Relaxed structures: I41/amd CaCrO4(100) on P42/mnm SnO2(100)

2 cells of CaCrO4(100) on 6 of SnO2(100), with [001] along [001]; the film is strained by +2.5% and −1.2% in the plane and −0.1% along its normal. The learned potential PET-MAD placed the film on the substrate, for up to three pairs of terminations. DFT then relaxed up to 6 Å on each side of the interface, with the rest of the substrate held and the rest of the film rigid, and the same atoms of each slab alone.

The interface (20 Ca, 20 Cr, 176 O and 48 Sn atoms), relaxed in r2SCAN+rVV10:
264
Lattice="6.4097 0 0 0 14.2559 0 0 0 50.4" pbc="T T F"
O 3.204 1.725 6.806
O 6.409 1.725 6.806
O 3.204 6.477 6.806
O 6.409 6.477 6.806
O 3.204 11.229 6.806
O 6.409 11.229 6.806
Sn 1.601 2.321 7.84
Sn 4.806 2.321 7.84
Sn 1.601 7.073 7.84
Sn 4.806 7.073 7.84
Sn 1.601 11.825 7.84
Sn 4.806 11.825 7.84
O 0 3.425 8.7
O 3.205 3.425 8.7
O 0 8.177 8.7
O 3.205 8.177 8.7
O 0 12.929 8.7
O 3.205 12.929 8.7
O 1.601 0.973 9.357
O 4.806 0.973 9.357
O 1.601 5.725 9.357
O 4.806 5.725 9.357
O 1.601 10.477 9.357
O 4.806 10.477 9.357
Sn 3.203 0.005 10.242
Sn 6.408 0.005 10.242
Sn 3.203 4.757 10.242
Sn 6.408 4.757 10.242
Sn 3.203 9.509 10.242
Sn 6.408 9.509 10.242
O 1.601 3.822 11.15
O 4.806 3.822 11.15
O 1.601 8.574 11.15
O 4.806 8.574 11.15
O 1.601 13.326 11.15
O 4.806 13.326 11.15
O 0 1.451 11.701
O 3.205 1.451 11.701
O 0 6.203 11.701
O 3.205 6.203 11.701
O 0 10.955 11.701
O 3.205 10.955 11.701
Sn 1.602 2.376 12.614
Sn 4.807 2.376 12.614
Sn 1.602 7.128 12.614
Sn 4.807 7.128 12.614
Sn 1.602 11.88 12.614
Sn 4.807 11.88 12.614
O 0 3.299 13.538
O 3.205 3.299 13.538
O 0 8.052 13.538
O 3.205 8.052 13.538
O 0 12.803 13.538
O 3.205 12.803 13.538
O 1.602 0.923 14.067
O 4.807 0.923 14.067
O 1.602 5.676 14.067
O 4.807 5.676 14.067
O 1.602 10.427 14.067
O 4.807 10.427 14.067
Sn 0 0 14.99
Sn 3.205 0 14.99
Sn 0 4.752 14.99
Sn 3.205 4.752 14.99
Sn 0 9.504 14.99
Sn 3.205 9.504 14.99
O 1.602 3.828 15.914
O 4.807 3.828 15.914
O 1.602 8.58 15.914
O 4.807 8.58 15.914
O 1.602 13.332 15.914
O 4.807 13.332 15.914
O 0 1.452 16.443
O 3.205 1.452 16.443
O 0 6.204 16.443
O 3.205 6.204 16.443
O 0 10.956 16.443
O 3.205 10.956 16.443
Sn 1.602 2.376 17.366
Sn 4.807 2.376 17.366
Sn 1.602 7.128 17.366
Sn 4.807 7.128 17.366
Sn 1.602 11.88 17.366
Sn 4.807 11.88 17.366
O 0 3.299 18.29
O 3.205 3.299 18.29
O 0 8.052 18.29
O 3.205 8.052 18.29
O 0 12.803 18.29
O 3.205 12.803 18.29
O 1.602 0.923 18.818
O 4.807 0.923 18.818
O 1.602 5.676 18.818
O 4.807 5.676 18.818
O 1.602 10.427 18.818
O 4.807 10.427 18.818
Sn 0 0 19.742
Sn 3.205 0 19.742
Sn 0 4.752 19.742
Sn 3.205 4.752 19.742
Sn 0 9.504 19.742
Sn 3.205 9.504 19.742
O 4.805 3.811 20.622
O 1.606 8.558 20.612
O 4.794 8.561 20.63
O 1.609 3.828 20.653
O 1.612 13.313 20.663
O 4.803 13.323 20.662
O 0.019 1.42 21.232
O 3.208 1.466 21.178
O 3.191 6.192 21.185
O 6.399 6.156 21.221
O 3.207 10.943 21.236
O 0 10.906 21.275
Sn 1.64 2.413 22.122
Sn 4.801 2.379 22.081
Sn 1.599 7.124 22.072
Sn 4.77 7.132 22.098
Sn 1.634 11.889 22.166
Sn 4.788 11.894 22.156
O 6.4 8.121 22.838
O 6.394 3.36 22.917
O 3.26 3.401 23.012
O 3.153 8.124 22.973
O 0.008 12.852 22.96
O 3.225 12.892 23.099
O 1.685 1.099 23.64
O 4.786 5.766 23.591
O 4.804 1.082 23.663
O 1.631 5.861 23.697
O 1.599 10.524 23.722
O 4.734 10.603 23.764
Sn 0.067 0.045 24.324
Sn 6.315 9.422 24.331
Sn 0.043 4.73 24.355
Sn 3.223 4.721 24.612
Sn 3.11 9.336 24.639
Sn 3.272 0.005 24.729
O 4.82 8.47 25.227
O 1.556 3.795 25.274
O 1.533 13.589 25.439
O 1.328 8.668 25.498
O 4.981 4.327 25.641
O 5.05 13.667 25.561
O 3.222 1.601 26.406
O 2.978 5.804 26.534
O 3.131 9.826 26.737
O 3.311 12.668 26.919
O 1.052 11.449 27.731
Ca 5.464 12.729 27.809
Cr 3.895 1.869 27.902
O 4.847 3.197 27.949
O 1.131 4.324 27.907
Ca 5.23 5.544 27.856
Cr 2.064 5.655 27.919
O 4.749 7.915 27.912
Ca 0.75 9.178 27.897
Ca 0.625 2.014 27.994
O 0.991 6.88 28.007
Cr 2.136 12.668 28.03
Cr 3.952 9.324 28.077
O 1.218 14.039 28.106
O 4.929 0.665 28.235
O 5.082 10.464 28.354
O 2.717 2.01 29.046
O 3.156 5.616 29.144
O 2.784 9.188 29.233
O 2.957 12.457 29.415
O 0.041 2.007 30.209
O 5.941 5.472 30.174
O 0.029 8.986 30.204
O 6.019 12.639 30.194
O 4.418 0.655 31.434
Ca 2.212 1.919 31.462
Cr 5.418 1.954 31.488
O 4.386 3.233 31.493
O 1.565 4.198 31.469
Cr 0.538 5.483 31.476
Ca 3.751 5.504 31.487
O 1.546 6.776 31.471
O 4.384 7.749 31.5
Cr 5.418 9.031 31.486
Ca 2.192 9.06 31.504
O 4.426 10.335 31.466
Cr 0.584 12.623 31.51
Ca 3.82 12.607 31.529
O 1.593 13.922 31.55
O 1.567 11.313 31.56
O 0.008 1.931 32.783
O 5.952 5.485 32.783
O 0.008 9.059 32.783
O 5.952 12.613 32.783
O 2.747 1.927 33.768
O 3.212 5.492 33.768
O 2.747 9.055 33.768
O 3.212 12.62 33.768
O 4.829 0.679 35.071
Ca 0.574 1.926 35.077
Cr 3.764 1.925 35.078
O 4.823 3.176 35.085
O 1.138 4.241 35.081
Cr 2.196 5.492 35.077
Ca 5.386 5.49 35.078
O 1.129 6.737 35.074
O 4.829 7.807 35.071
Ca 0.574 9.054 35.077
Cr 3.764 9.053 35.078
O 4.823 10.304 35.085
O 1.138 11.369 35.081
Cr 2.196 12.62 35.077
Ca 5.386 12.618 35.078
O 1.129 13.865 35.074
O 2.747 1.921 36.387
O 3.213 5.495 36.387
O 2.747 9.049 36.387
O 3.213 12.623 36.387
O 0.007 1.928 37.371
O 5.952 5.491 37.372
O 0.007 9.056 37.371
O 5.952 12.619 37.372
O 4.396 0.629 38.65
O 4.387 3.216 38.645
O 1.573 4.196 38.637
O 4.396 7.757 38.65
O 4.387 10.344 38.645
O 1.573 11.324 38.637
Ca 2.191 1.926 38.672
Cr 5.397 1.926 38.655
Cr 0.565 5.488 38.653
Ca 3.771 5.488 38.67
O 1.568 6.783 38.65
Ca 2.191 9.054 38.672
Cr 5.397 9.054 38.655
Cr 0.565 12.616 38.653
Ca 3.771 12.616 38.67
O 1.568 13.911 38.65
O 6.398 1.931 39.956
O 5.976 5.48 39.956
O 6.398 9.059 39.956
O 5.976 12.608 39.956
O 2.82 1.919 40.998
O 3.14 5.474 40.997
O 2.82 9.047 40.998
O 3.14 12.602 40.997
Ca 0.565 1.912 42.184
Ca 5.396 5.478 42.184
Ca 0.565 9.04 42.184
Ca 5.396 12.606 42.184
Cr 3.788 1.914 42.345
Cr 2.174 5.476 42.343
Cr 3.788 9.042 42.345
Cr 2.174 12.604 42.343
O 4.831 0.62 42.377
O 4.828 3.209 42.391
O 1.136 4.18 42.387
O 1.13 6.769 42.38
O 4.831 7.747 42.377
O 4.828 10.337 42.391
O 1.136 11.308 42.387
O 1.13 13.897 42.38
O 2.761 1.908 43.574
O 3.201 5.483 43.572
O 2.761 9.036 43.574
O 3.201 12.611 43.572

The strained slab of I41/amd CaCrO4(100) alone (20 Ca, 20 Cr and 80 O atoms), relaxed in r2SCAN+rVV10:
120
Lattice="6.4097 0 0 0 14.2559 0 0 0 30.24" pbc="T T F"
O 2.8 1.924 6.681
O 3.167 5.494 6.681
O 2.8 9.052 6.681
O 3.167 12.622 6.681
O 4.854 0.634 7.877
Cr 3.822 1.929 7.917
O 4.853 3.224 7.871
O 1.114 4.197 7.873
Cr 2.145 5.492 7.917
O 1.112 6.787 7.874
O 4.855 7.762 7.877
Cr 3.822 9.056 7.917
O 4.853 10.352 7.871
O 1.114 11.325 7.873
Cr 2.144 12.62 7.917
O 1.112 13.915 7.874
Ca 0.65 1.928 8.029
Ca 5.316 5.492 8.029
Ca 0.65 9.056 8.029
Ca 5.316 12.621 8.029
O 2.834 1.931 9.247
O 3.131 5.493 9.247
O 2.834 9.058 9.247
O 3.131 12.621 9.247
O 6.408 1.937 10.242
O 5.968 5.497 10.242
O 6.408 9.065 10.242
O 5.968 12.625 10.242
Ca 2.207 1.937 11.517
Cr 5.404 1.937 11.542
O 4.395 3.23 11.546
O 1.57 4.205 11.55
Cr 0.562 5.499 11.543
Ca 3.759 5.5 11.518
O 1.567 6.795 11.55
Ca 2.207 9.065 11.517
Cr 5.404 9.065 11.542
O 4.395 10.358 11.547
O 1.57 11.333 11.55
Cr 0.562 12.627 11.543
Ca 3.759 12.628 11.518
O 1.567 13.923 11.55
O 4.4 0.641 11.551
O 4.4 7.769 11.551
O 0.011 1.942 12.827
O 5.955 5.496 12.827
O 0.011 9.07 12.827
O 5.955 12.624 12.827
O 2.75 1.938 13.812
O 3.215 5.503 13.812
O 2.75 9.066 13.812
O 3.215 12.631 13.812
O 4.831 0.69 15.115
Ca 0.577 1.937 15.121
Cr 3.767 1.937 15.122
O 4.826 3.187 15.129
O 1.141 4.252 15.125
Cr 2.198 5.503 15.121
Ca 5.389 5.502 15.122
O 1.132 6.748 15.118
O 4.831 7.818 15.115
Ca 0.577 9.065 15.121
Cr 3.767 9.065 15.122
O 4.826 10.315 15.129
O 1.141 11.38 15.125
Cr 2.198 12.631 15.121
Ca 5.389 12.63 15.122
O 1.132 13.876 15.118
O 2.75 1.932 16.431
O 3.216 5.506 16.431
O 2.75 9.06 16.431
O 3.216 12.634 16.431
O 0.01 1.94 17.416
O 5.955 5.502 17.416
O 0.01 9.067 17.416
O 5.955 12.63 17.416
O 4.399 0.641 18.694
Ca 2.194 1.937 18.716
Cr 5.4 1.937 18.699
O 4.389 3.228 18.689
O 1.576 4.207 18.681
Cr 0.568 5.499 18.697
Ca 3.773 5.499 18.714
O 1.571 6.795 18.694
O 4.399 7.769 18.694
Ca 2.194 9.065 18.716
Cr 5.4 9.065 18.699
O 4.389 10.356 18.689
O 1.576 11.335 18.681
Cr 0.568 12.627 18.697
Ca 3.773 12.627 18.714
O 1.571 13.923 18.694
O 6.401 1.943 20
O 5.979 5.491 20
O 6.401 9.071 20
O 5.979 12.619 20
O 2.823 1.93 21.042
O 3.143 5.485 21.041
O 2.823 9.058 21.042
O 3.143 12.613 21.041
Ca 0.568 1.924 22.228
Ca 5.398 5.489 22.228
Ca 0.568 9.052 22.228
Ca 5.398 12.617 22.228
O 4.833 0.631 22.421
Cr 3.79 1.925 22.389
O 4.83 3.22 22.435
O 1.138 4.192 22.431
Cr 2.176 5.488 22.387
O 1.132 6.78 22.424
O 4.833 7.759 22.421
Cr 3.79 9.053 22.389
O 4.83 10.348 22.435
O 1.138 11.32 22.431
Cr 2.176 12.616 22.387
O 1.132 13.908 22.424
O 2.763 1.919 23.617
O 3.204 5.494 23.616
O 2.763 9.047 23.617
O 3.204 12.622 23.616
